Relaxed structures: Fm-3m Al(111) on I4/mcm Ta2Si(112)

13 cells of Al(111) on 2 of Ta2Si(112), with [13-4] along [1-31]; the film is strained by −0.8% and −0.9% in the plane and +0.9% along its normal. The learned potential PET-MAD placed the film on the substrate, for up to three pairs of terminations. DFT then relaxed up to 6 Å on each side of the interface, with the rest of the substrate held and the rest of the film rigid, and the same atoms of each slab alone.

The interface (Al78Si24Ta48), relaxed in r2SCAN+rVV10:
150
Lattice="5.0281 8.7009 0 -5.0281 8.7009 0 0 0 40.32" pbc="T T F"
Si -1.731 4.392 7.328
Si -1.726 8.662 7.326
Si 3.303 8.662 7.326
Si -1.731 13.093 7.328
Ta 0.773 3.519 7.595
Ta -4.251 9.54 7.597
Ta 0.777 9.54 7.597
Ta 0.773 12.22 7.595
Ta -0.479 6.526 8.22
Ta -0.479 15.227 8.22
Ta -1.872 10.877 8.763
Ta 3.156 10.877 8.763
Ta -3.143 7.946 9.546
Ta 1.885 7.946 9.546
Si -0.645 4.323 9.588
Ta 1.884 5.106 9.55
Si -0.644 8.732 9.587
Si 4.384 8.732 9.587
Si -0.645 13.024 9.588
Ta 1.884 13.807 9.55
Ta 0.73 2.176 10.305
Ta 0.73 10.877 10.305
Ta -0.692 6.528 11.021
Ta -0.692 15.229 11.021
Ta -1.89 3.562 11.73
Si 0.62 4.359 11.732
Si -4.406 8.694 11.731
Si 0.622 8.694 11.731
Ta -1.889 9.488 11.733
Ta 3.139 9.488 11.733
Ta -1.89 12.262 11.73
Si 0.62 13.06 11.732
Ta -3.14 6.526 12.429
Ta 1.888 6.526 12.429
Ta 0.585 2.175 13.184
Ta 0.585 10.876 13.184
Si 1.868 4.351 13.897
Ta -0.646 5.104 13.897
Ta -0.646 7.948 13.897
Ta 4.382 7.948 13.897
Si -3.16 8.701 13.897
Si 1.868 8.701 13.897
Si 1.868 13.051 13.897
Ta -0.646 13.804 13.897
Ta -1.867 10.88 14.631
Ta 3.164 10.882 14.623
Ta -3.192 6.523 15.36
Ta 1.845 6.528 15.358
Ta 0.617 3.595 16.079
Si -1.907 4.353 16.102
Si -1.903 8.69 16.091
Si 3.137 8.703 16.074
Ta -4.412 9.459 16.081
Ta 0.609 9.472 16.052
Ta 0.608 12.3 16.083
Si -1.908 13.065 16.111
Ta -0.604 6.519 16.76
Ta -0.602 15.234 16.78
Ta -1.97 10.868 17.565
Ta 3.098 10.865 17.559
Ta 1.826 7.958 18.168
Si -0.634 8.735 18.242
Si -0.626 4.313 18.269
Ta 1.834 5.077 18.312
Ta -3.206 7.947 18.254
Si 4.39 8.723 18.284
Si -0.64 13.029 18.282
Ta 1.824 13.784 18.28
Ta 0.67 10.858 18.986
Ta 0.682 2.173 19.084
Ta -0.733 6.545 19.528
Ta -0.755 15.217 19.615
Al -2.047 9.407 20.229
Al 2.899 9.457 20.227
Al -1.942 11.993 20.173
Al 2.999 12.162 20.172
Al 1.749 6.886 20.678
Al -3.182 6.422 20.791
Al 0.637 4.459 20.906
Al -4.569 8.625 20.863
Al 0.496 12.859 20.858
Al 0.378 9.101 21.185
Al -0.335 2.182 21.724
Al -1.666 14.048 21.874
Al -0.808 6.657 22.046
Al 2.554 8.617 23.011
Al -2.099 9.934 22.955
Al 1.327 13.338 23.473
Al -2.905 7.292 23.715
Al 0.586 10.619 23.749
Al 0.216 0.556 23.811
Al 1.038 3.265 23.787
Al 1.619 6.016 23.786
Al 3.194 11.216 23.881
Al -1.332 12.505 23.915
Al -0.609 15.355 23.937
Al -1.014 5.085 24.012
Al -0.194 8.104 24.011
Al -0.607 3.674 26.204
Al 2.1 4.343 26.204
Al -2.541 5.681 26.204
Al 0.166 6.351 26.204
Al 2.874 7.02 26.204
Al -1.768 8.359 26.204
Al 0.94 9.028 26.204
Al 3.647 9.697 26.204
Al -3.701 10.367 26.204
Al -0.994 11.036 26.204
Al 1.714 11.705 26.204
Al -0.22 13.713 26.204
Al 0.553 16.39 26.204
Al -0.22 2.112 28.521
Al -2.154 4.12 28.521
Al 0.553 4.789 28.521
Al -1.381 6.797 28.521
Al 1.327 7.466 28.521
Al 4.034 8.136 28.521
Al -3.315 8.805 28.521
Al -0.607 9.474 28.521
Al 2.1 10.143 28.521
Al -2.541 11.482 28.521
Al 0.166 12.151 28.521
Al -1.768 14.159 28.521
Al 0.94 14.829 28.521
Al 0.169 0.547 30.833
Al 0.942 3.224 30.833
Al -0.992 5.232 30.833
Al 1.716 5.902 30.833
Al -2.925 7.24 30.833
Al -0.218 7.91 30.833
Al 2.489 8.579 30.833
Al -2.152 9.917 30.833
Al 0.556 10.587 30.833
Al 3.263 11.256 30.833
Al -1.378 12.595 30.833
Al 1.329 13.264 30.833
Al -0.605 15.272 30.833
Al -0.608 3.674 33.165
Al 2.1 4.343 33.165
Al -2.542 5.682 33.165
Al 0.166 6.351 33.165
Al 2.873 7.02 33.165
Al -1.768 8.359 33.165
Al 0.939 9.028 33.165
Al 3.647 9.698 33.165
Al -3.702 10.367 33.165
Al -0.995 11.036 33.165
Al 1.713 11.706 33.165
Al -0.221 13.713 33.165
Al 0.553 16.391 33.165

The strained slab of Fm-3m Al(111) alone (Al78), relaxed in r2SCAN+rVV10:
78
Lattice="5.0281 8.7009 0 -5.0281 8.7009 0 0 0 25.6" pbc="T T F"
Al -0.15 2.086 7.02
Al -2.084 4.094 7.02
Al 0.624 4.763 7.02
Al -1.31 6.771 7.02
Al 1.397 7.44 7.02
Al 4.105 8.11 7.02
Al -3.244 8.779 7.02
Al -0.537 9.448 7.02
Al 2.171 10.117 7.02
Al -2.47 11.456 7.02
Al 0.237 12.125 7.02
Al -1.697 14.133 7.02
Al 1.01 14.803 7.02
Al 0.22 0.524 9.357
Al 0.993 3.201 9.357
Al -0.941 5.209 9.357
Al 1.767 5.878 9.357
Al -2.875 7.216 9.357
Al -0.167 7.886 9.357
Al 2.54 8.555 9.357
Al -2.101 9.894 9.357
Al 0.606 10.563 9.357
Al 3.314 11.232 9.357
Al -1.328 12.571 9.357
Al 1.38 13.24 9.357
Al -0.554 15.248 9.357
Al -0.557 3.644 11.641
Al 2.151 4.313 11.641
Al -2.491 5.652 11.641
Al 0.217 6.321 11.641
Al 2.924 6.99 11.641
Al -4.425 7.659 11.641
Al -1.717 8.329 11.641
Al 0.99 8.998 11.641
Al 3.698 9.667 11.641
Al -3.651 10.337 11.641
Al -0.944 11.006 11.641
Al 1.764 11.675 11.641
Al -0.17 13.683 11.641
Al -0.17 2.082 13.958
Al -2.104 4.09 13.958
Al 0.603 4.759 13.958
Al -1.331 6.767 13.958
Al 1.377 7.436 13.958
Al 4.084 8.106 13.958
Al -3.264 8.775 13.958
Al -0.557 9.444 13.958
Al 2.151 10.114 13.958
Al -2.491 11.452 13.958
Al 0.217 12.121 13.958
Al -1.717 14.129 13.958
Al 0.99 14.799 13.958
Al 0.219 0.517 16.269
Al 0.993 3.194 16.269
Al -0.941 5.202 16.269
Al 1.766 5.872 16.269
Al -2.875 7.21 16.269
Al -0.168 7.88 16.269
Al 2.54 8.549 16.269
Al -2.102 9.887 16.269
Al 0.606 10.557 16.269
Al 3.313 11.226 16.269
Al -1.328 12.565 16.269
Al 1.379 13.234 16.269
Al -0.554 15.242 16.269
Al -0.558 3.644 18.601
Al 2.15 4.313 18.601
Al -2.491 5.652 18.601
Al 0.216 6.321 18.601
Al 2.924 6.99 18.601
Al -4.425 7.66 18.601
Al -1.718 8.329 18.601
Al 0.99 8.998 18.601
Al 3.697 9.668 18.601
Al -3.652 10.337 18.601
Al -0.944 11.006 18.601
Al 1.763 11.675 18.601
Al -0.171 13.683 18.601

The interface (Al78Si24Ta48), relaxed in r2SCAN+rVV10:
150
Lattice="5.0281 8.7009 0 -5.0281 8.7009 0 0 0 38.4" pbc="T T F"
Ta -3.119 6.529 6.551
Ta 1.909 6.529 6.551
Si -1.759 4.323 6.686
Si -1.757 8.729 6.686
Si 3.271 8.729 6.686
Si -1.759 13.024 6.686
Ta 0.794 3.595 7.061
Ta -4.233 9.467 7.062
Ta 0.795 9.467 7.062
Ta 0.794 12.296 7.061
Ta -0.569 6.526 7.657
Ta -0.569 15.227 7.657
Ta -1.897 10.878 8.231
Ta 3.132 10.878 8.231
Si -0.648 4.337 9.079
Ta 1.904 5.105 9.06
Ta -3.125 7.948 9.052
Ta 1.904 7.948 9.052
Si -0.649 8.718 9.077
Si 4.379 8.718 9.077
Si -0.648 13.038 9.079
Ta 1.904 13.806 9.06
Ta 0.715 2.176 9.758
Ta 0.715 10.877 9.758
Ta -0.686 6.527 10.553
Ta -0.686 15.228 10.553
Ta -1.89 3.55 11.234
Si 0.619 4.347 11.225
Si -4.408 8.707 11.222
Si 0.62 8.707 11.222
Ta -1.889 9.499 11.236
Ta 3.139 9.499 11.236
Ta -1.89 12.251 11.234
Si 0.619 13.048 11.225
Ta -3.14 6.526 11.927
Ta 1.888 6.526 11.927
Ta 0.585 2.175 12.682
Ta 0.585 10.876 12.682
Si 1.877 4.349 13.403
Ta -0.635 5.103 13.4
Ta -0.636 7.954 13.406
Ta 4.389 7.957 13.405
Si -3.151 8.692 13.408
Si 1.876 8.702 13.41
Si 1.878 13.054 13.405
Ta -0.639 13.806 13.395
Ta -1.863 10.86 14.12
Ta 3.166 10.874 14.129
Ta -3.194 6.523 14.891
Ta 1.827 6.526 14.884
Ta 0.602 3.604 15.573
Si -1.9 4.372 15.598
Si -1.904 8.651 15.63
Si 3.131 8.68 15.61
Ta -4.404 9.434 15.575
Ta 0.596 9.428 15.588
Ta 0.601 12.301 15.561
Si -1.907 13.07 15.58
Ta -0.593 6.516 16.348
Ta -0.6 15.219 16.309
Ta -1.984 10.861 16.954
Ta 3.081 10.876 16.991
Si -0.72 13.01 17.746
Si -0.677 4.315 17.773
Ta 1.86 5.155 17.785
Si 4.427 8.747 17.757
Ta 1.801 13.688 17.817
Ta -3.143 7.906 17.924
Ta 1.866 8.012 17.853
Si -0.677 8.717 17.853
Ta 0.615 10.875 18.333
Ta 0.655 2.24 18.435
Al -0.33 15.282 19.093
Al -0.352 6.429 19.157
Al 3.211 9.818 19.685
Al -1.867 10.473 19.668
Al 2.266 6.696 20.233
Al -0.85 3.694 20.306
Al -4.305 8.899 20.282
Al 0.657 8.935 20.33
Al -0.495 12.923 20.267
Al 1.798 4.001 20.355
Al -2.941 5.718 20.391
Al -1.837 8.032 20.562
Al 1.693 11.713 20.587
Al -0.765 15.159 22.182
Al 1.497 5.728 22.65
Al 2.296 8.435 22.595
Al -2.389 9.784 22.569
Al 0.685 3.075 22.671
Al -1.208 5.112 22.655
Al -3.15 7.117 22.708
Al -0.356 7.749 22.73
Al 0.331 10.44 22.73
Al 3.067 11.097 22.723
Al -1.639 12.428 22.661
Al 1.056 13.154 22.706
Al -0.08 0.386 22.756
Al -0.414 1.959 25.013
Al 0.36 4.636 25.013
Al -1.574 6.644 25.013
Al 1.133 7.313 25.013
Al 3.841 7.982 25.013
Al -3.508 8.652 25.013
Al -0.801 9.321 25.013
Al 1.907 9.99 25.013
Al -2.735 11.329 25.013
Al -0.027 11.998 25.013
Al 2.68 12.667 25.013
Al -1.961 14.006 25.013
Al 0.747 14.675 25.013
Al -0.801 3.52 27.33
Al 1.907 4.19 27.33
Al -2.735 5.528 27.33
Al -0.027 6.197 27.33
Al 2.68 6.867 27.33
Al -1.961 8.205 27.33
Al 0.747 8.875 27.33
Al 3.454 9.544 27.33
Al -3.895 10.213 27.33
Al -1.187 10.883 27.33
Al 1.52 11.552 27.33
Al -0.414 13.56 27.33
Al 0.36 16.237 27.33
Al -0.029 0.393 29.641
Al 0.745 3.071 29.641
Al -1.189 5.078 29.641
Al 1.519 5.748 29.641
Al -3.123 7.086 29.641
Al -0.415 7.756 29.641
Al 2.292 8.425 29.641
Al -2.349 9.764 29.641
Al 0.358 10.433 29.641
Al 3.066 11.102 29.641
Al -1.576 12.441 29.641
Al 1.132 13.11 29.641
Al -0.802 15.118 29.641
Al -0.414 1.959 31.973
Al 0.36 4.636 31.973
Al 3.067 5.306 31.973
Al -1.574 6.644 31.973
Al 1.133 7.314 31.973
Al 3.841 7.983 31.973
Al -3.508 8.652 31.973
Al -0.801 9.322 31.973
Al 1.907 9.991 31.973
Al -2.735 11.329 31.973
Al -0.027 11.999 31.973
Al 2.68 12.668 31.973
Al 0.746 14.676 31.973

The interface (Al78Si24Ta48), relaxed in r2SCAN+rVV10:
150
Lattice="5.0281 8.7009 0 -5.0281 8.7009 0 0 0 40.32" pbc="T T F"
Ta -1.964 10.882 7.261
Ta 3.065 10.882 7.261
Ta -3.292 6.527 8.103
Ta 1.736 6.528 8.103
Si -1.799 4.441 8.29
Si -1.8 8.615 8.279
Si 3.228 8.615 8.279
Si -1.799 13.142 8.29
Ta 0.725 3.577 8.48
Ta -4.307 9.48 8.491
Ta 0.721 9.48 8.491
Ta 0.725 12.278 8.48
Ta -0.607 6.53 9.281
Ta -0.607 15.231 9.281
Ta -1.942 10.879 9.904
Ta 3.086 10.879 9.904
Si -0.63 4.324 10.622
Ta 1.909 5.104 10.633
Ta -3.12 7.946 10.628
Ta 1.908 7.946 10.628
Si -0.634 8.73 10.625
Si 4.394 8.73 10.625
Si -0.631 13.025 10.622
Ta 1.909 13.805 10.633
Ta 0.688 2.175 11.309
Ta 0.688 10.876 11.309
Ta -0.7 6.526 12.135
Ta -0.701 15.227 12.135
Ta -1.91 3.597 12.798
Si 0.604 4.351 12.798
Si -4.424 8.701 12.798
Si 0.604 8.701 12.798
Ta -1.91 9.454 12.798
Ta 3.118 9.454 12.798
Ta -1.91 12.298 12.798
Si 0.604 13.051 12.798
Ta -3.14 6.526 13.511
Ta 1.888 6.526 13.511
Ta 0.585 2.175 14.266
Ta 0.585 10.876 14.266
Si 1.868 4.35 14.988
Ta -0.641 5.106 14.982
Ta -0.656 7.951 14.988
Ta 4.374 7.953 14.986
Si -3.17 8.701 14.988
Si 1.858 8.699 14.987
Si 1.871 13.048 14.975
Ta -0.646 13.805 14.981
Ta -1.876 10.872 15.709
Ta 3.16 10.863 15.703
Ta -3.199 6.518 16.446
Ta 1.813 6.525 16.461
Si -1.897 4.345 17.143
Ta 0.593 12.283 17.119
Ta 0.608 3.599 17.161
Si -1.925 8.693 17.193
Si 3.1 8.691 17.183
Ta -4.438 9.443 17.165
Ta 0.586 9.441 17.162
Si -1.915 13.061 17.176
Ta -0.645 15.228 17.84
Ta -0.645 6.52 17.889
Ta -1.9 10.895 18.632
Ta 3.135 10.887 18.613
Si 4.364 8.678 19.348
Si -0.595 13.046 19.312
Ta 1.879 13.825 19.252
Si -0.626 4.326 19.37
Ta 1.886 5.123 19.381
Ta -3.183 7.921 19.387
Ta 1.83 7.97 19.399
Si -0.669 8.735 19.358
Al 0.694 2.129 19.724
Al 0.709 10.919 19.706
Al -0.638 6.541 20.689
Al -0.711 15.123 20.675
Al 3.014 9.706 21.287
Al -2.147 9.617 21.364
Al -1.792 12.262 21.368
Al 2.815 12.34 21.383
Al 0.606 4.122 21.69
Al -3.116 6.288 21.714
Al -4.574 8.669 21.741
Al 0.482 8.986 21.696
Al 1.837 6.598 21.783
Al 1.824 10.849 23.59
Al -1.568 7.511 23.701
Al -0.083 12.869 23.681
Al -0.496 2.871 23.815
Al 3.799 8.905 23.841
Al -0.833 10.185 23.777
Al -2.428 4.831 23.948
Al -3.493 9.577 23.943
Al -2.806 12.211 23.895
Al 0.324 5.546 23.957
Al 3.111 6.166 23.979
Al 0.686 15.578 23.953
Al 1.15 8.143 24.051
Al -0.087 1.275 26.23
Al 0.687 3.952 26.23
Al -1.247 5.96 26.23
Al 1.46 6.629 26.23
Al 4.168 7.299 26.23
Al -3.181 7.968 26.23
Al -0.474 8.637 26.23
Al 2.234 9.307 26.23
Al -2.407 10.645 26.23
Al 0.3 11.315 26.23
Al 3.007 11.984 26.23
Al -1.634 13.322 26.23
Al 1.074 13.992 26.23
Al 1.074 2.39 28.547
Al -0.86 4.398 28.547
Al 1.847 5.068 28.547
Al -2.794 6.406 28.547
Al -0.087 7.076 28.547
Al 2.621 7.745 28.547
Al -4.728 8.414 28.547
Al -2.021 9.084 28.547
Al 0.687 9.753 28.547
Al 3.394 10.422 28.547
Al -1.247 11.761 28.547
Al 1.46 12.43 28.547
Al -0.473 14.438 28.547
Al -0.471 2.834 30.858
Al -2.405 4.842 30.858
Al 0.302 5.511 30.858
Al 3.01 6.18 30.858
Al -1.631 7.519 30.858
Al 1.076 8.188 30.858
Al 3.784 8.857 30.858
Al -3.565 9.527 30.858
Al -0.858 10.196 30.858
Al 1.85 10.865 30.858
Al -2.792 12.204 30.858
Al -0.084 12.873 30.858
Al 0.689 15.55 30.858
Al -0.087 1.275 33.19
Al 0.686 3.953 33.19
Al -1.248 5.96 33.19
Al 1.46 6.63 33.19
Al 4.167 7.299 33.19
Al -3.182 7.968 33.19
Al -0.474 8.638 33.19
Al 2.233 9.307 33.19
Al -2.408 10.646 33.19
Al 0.299 11.315 33.19
Al 3.007 11.984 33.19
Al -1.634 13.323 33.19
Al 1.073 13.992 33.19
